Relaxed surfaces of Ca3Ni3Cu (Cmcm)

Miller indices refer to the conventional cell with roughly a = 4.2 Å, b = 10.2 Å, c = 12.8 Å. A slab's termination, or an adsorbate's site, needn't be the most stable one. Unless it was free, the lattice is the bulk crystal's, which may come from another functional.

A (100) slab (24 Ca, 8 Cu and 24 Ni atoms), relaxed in RPBE with the first 28 atoms held:
56
Lattice="10.3513 0 0 0 12.9871 0 0 0 21.4416" pbc="T T F"
Cu 5.176 0 9.651
Ni 9.686 1.1 9.651
Ca 2.331 1.347 9.651
Ca 5.308 3.247 9.651
Ni 8.538 3.247 9.651
Ca 2.331 5.146 9.651
Ni 9.686 5.394 9.651
Cu 5.176 6.494 9.651
Ni 0.665 7.594 9.651
Ca 8.02 7.841 9.651
Ni 1.814 9.74 9.651
Ca 5.043 9.74 9.651
Ca 8.02 11.64 9.651
Ni 0.665 11.887 9.651
Cu 0 0 11.791
Ni 4.511 1.1 11.791
Ca 7.507 1.347 11.791
Ca 0.133 3.247 11.791
Ni 3.362 3.247 11.791
Ca 7.507 5.146 11.791
Ni 4.511 5.394 11.791
Cu 0 6.494 11.791
Ni 5.84 7.594 11.791
Ca 2.844 7.841 11.791
Ni 6.989 9.74 11.791
Ca 10.219 9.74 11.791
Ca 2.844 11.64 11.791
Ni 5.84 11.887 11.791
Ca 7.442 1.23 7.443
Ca 7.442 5.263 7.443
Ca 2.909 7.724 7.443
Ca 2.909 11.757 7.443
Ca 0.301 3.247 7.491
Ni 3.455 3.247 7.521
Ni 6.896 9.74 7.521
Ca 10.05 9.74 7.491
Cu 0 0 7.624
Cu 0 6.494 7.624
Ni 4.559 1.124 7.655
Ni 4.559 5.369 7.655
Ni 5.792 7.618 7.655
Ni 5.792 11.863 7.655
Cu 5.176 0 13.817
Ni 9.735 1.124 13.787
Ni 9.735 5.369 13.787
Cu 5.176 6.494 13.817
Ni 0.617 7.618 13.787
Ni 0.617 11.863 13.787
Ni 8.63 3.247 13.921
Ni 1.721 9.74 13.921
Ca 2.266 1.23 13.998
Ca 5.477 3.247 13.951
Ca 2.266 5.263 13.998
Ca 8.085 7.724 13.998
Ca 4.874 9.74 13.951
Ca 8.085 11.757 13.998

A (100) slab with CO added as an adsorbate (1 C, 24 Ca, 8 Cu, 24 Ni and 1 O atoms), relaxed in RPBE with the first 28 atoms held:
58
Lattice="10.3513 0 0 0 12.9871 0 0 0 21.4416" pbc="T T F"
Ca 7.442 1.23 6.193
Ca 0.301 3.247 6.241
Ca 7.442 5.263 6.193
Ca 2.909 7.724 6.193
Ca 10.05 9.74 6.241
Ca 2.909 11.757 6.193
Ni 3.455 3.247 6.271
Ni 6.896 9.74 6.271
Cu 0 0 6.374
Ni 4.559 1.124 6.405
Ni 4.559 5.369 6.405
Cu 0 6.494 6.374
Ni 5.792 7.618 6.405
Ni 5.792 11.863 6.405
Cu 5.176 0 8.401
Ni 9.686 1.1 8.401
Ca 2.331 1.347 8.401
Ca 5.308 3.247 8.401
Ni 8.538 3.247 8.401
Ca 2.331 5.146 8.401
Ni 9.686 5.394 8.401
Cu 5.176 6.494 8.401
Ni 0.665 7.594 8.401
Ca 8.02 7.841 8.401
Ni 1.814 9.74 8.401
Ca 5.043 9.74 8.401
Ca 8.02 11.64 8.401
Ni 0.665 11.887 8.401
Ca 0.177 3.233 10.53
Ca 7.519 5.186 10.462
Cu 0.009 6.511 10.458
Ca 2.805 11.625 10.51
Cu 10.315 12.946 10.481
Ni 4.548 1.154 10.606
Ca 7.555 1.354 10.552
Ni 4.504 5.355 10.606
Ni 5.799 7.634 10.618
Ca 2.786 7.823 10.599
Ca 10.162 9.71 10.57
Ni 5.833 11.858 10.612
Ni 3.392 3.248 10.747
Ni 6.943 9.741 10.8
Ni 9.586 5.522 12.452
Ni 0.544 7.618 12.52
Ni 0.64 11.837 12.481
Cu 5.322 0.093 12.611
Ni 10.008 1.049 12.617
Cu 4.975 6.559 12.619
Ca 5.544 3.373 12.738
Ni 1.683 9.723 12.682
Ca 7.945 7.722 12.831
Ca 4.776 9.823 12.79
Ca 8.105 11.688 12.819
Ca 2.449 1.179 12.928
Ni 8.96 3.324 12.87
Ca 2.055 5.104 12.941
C 0.141 2.581 13.481
O 1.236 3.008 13.998

A (100) slab with CO added as an adsorbate (1 C, 24 Ca, 8 Cu, 24 Ni and 1 O atoms), relaxed in RPBE with the first 28 atoms held:
58
Lattice="10.3513 0 0 0 12.9871 0 0 0 21.4416" pbc="T T F"
Ca 7.442 1.23 6.193
Ca 0.301 3.247 6.241
Ca 7.442 5.263 6.193
Ca 2.909 7.724 6.193
Ca 10.05 9.74 6.241
Ca 2.909 11.757 6.193
Ni 3.455 3.247 6.271
Ni 6.896 9.74 6.271
Cu 0 0 6.374
Ni 4.559 1.124 6.405
Ni 4.559 5.369 6.405
Cu 0 6.494 6.374
Ni 5.792 7.618 6.405
Ni 5.792 11.863 6.405
Cu 5.176 0 8.401
Ni 9.686 1.1 8.401
Ca 2.331 1.347 8.401
Ca 5.308 3.247 8.401
Ni 8.538 3.247 8.401
Ca 2.331 5.146 8.401
Ni 9.686 5.394 8.401
Cu 5.176 6.494 8.401
Ni 0.665 7.594 8.401
Ca 8.02 7.841 8.401
Ni 1.814 9.74 8.401
Ca 5.043 9.74 8.401
Ca 8.02 11.64 8.401
Ni 0.665 11.887 8.401
Cu 0.01 0.026 10.471
Ca 7.559 1.356 10.501
Ca 7.552 5.104 10.54
Cu 10.325 6.512 10.481
Ca 2.794 7.849 10.459
Ca 10.136 9.771 10.527
Ni 4.543 1.122 10.616
Ca 0.215 3.27 10.595
Ni 4.514 5.345 10.587
Ni 5.796 7.607 10.636
Ca 2.826 11.628 10.554
Ni 5.842 11.827 10.595
Ni 3.406 3.229 10.813
Ni 6.935 9.707 10.831
Ni 9.697 1.139 12.482
Ni 9.822 5.391 12.51
Ni 0.592 11.953 12.509
Cu 5.498 6.221 12.58
Ni 0.762 7.481 12.577
Cu 5.114 12.888 12.611
Ni 8.684 3.285 12.688
Ni 1.55 9.798 12.712
Ca 2.268 1.24 12.827
Ca 5.597 3.11 12.798
Ca 8.134 7.697 12.813
Ca 8.039 11.75 12.802
Ca 2.474 5.317 12.902
Ca 4.701 9.539 12.918
C 2.208 8.252 13.419
O 3.2 7.937 14.125

A (100) slab (24 Ca, 8 Cu and 24 Ni atoms), relaxed in RPBE with the first 28 atoms held:
56
Lattice="10.3513 0 0 0 12.9871 0 0 0 21.4416" pbc="T T F"
Ca 7.442 1.23 6.193
Ca 0.301 3.247 6.241
Ca 7.442 5.263 6.193
Ca 2.909 7.724 6.193
Ca 10.05 9.74 6.241
Ca 2.909 11.757 6.193
Ni 3.455 3.247 6.271
Ni 6.896 9.74 6.271
Cu 0 0 6.374
Ni 4.559 1.124 6.405
Ni 4.559 5.369 6.405
Cu 0 6.494 6.374
Ni 5.792 7.618 6.405
Ni 5.792 11.863 6.405
Cu 5.176 0 8.401
Ni 9.686 1.1 8.401
Ca 2.331 1.347 8.401
Ca 5.308 3.247 8.401
Ni 8.538 3.247 8.401
Ca 2.331 5.146 8.401
Ni 9.686 5.394 8.401
Cu 5.176 6.494 8.401
Ni 0.665 7.594 8.401
Ca 8.02 7.841 8.401
Ni 1.814 9.74 8.401
Ca 5.043 9.74 8.401
Ca 8.02 11.64 8.401
Ni 0.665 11.887 8.401
Cu -0.001 -0.001 10.478
Ca 7.545 1.371 10.526
Ca 7.545 5.122 10.526
Cu -0.001 6.494 10.478
Ca 2.805 7.865 10.526
Ca 2.804 11.615 10.525
Ni 4.515 1.138 10.599
Ca 0.187 3.246 10.573
Ni 4.517 5.357 10.601
Ni 5.832 7.63 10.601
Ca 10.162 9.74 10.572
Ni 5.835 11.849 10.6
Ni 3.384 3.247 10.795
Ni 6.965 9.739 10.796
Ni 9.752 1.112 12.502
Ni 9.753 5.38 12.502
Ni 0.596 7.606 12.502
Ni 0.597 11.872 12.502
Cu 5.173 -0.001 12.601
Cu 5.174 6.495 12.604
Ni 8.672 3.247 12.67
Ni 1.677 9.739 12.67
Ca 2.282 1.209 12.802
Ca 5.543 3.245 12.771
Ca 2.282 5.285 12.804
Ca 8.067 7.702 12.804
Ca 4.805 9.741 12.772
Ca 8.068 11.778 12.802
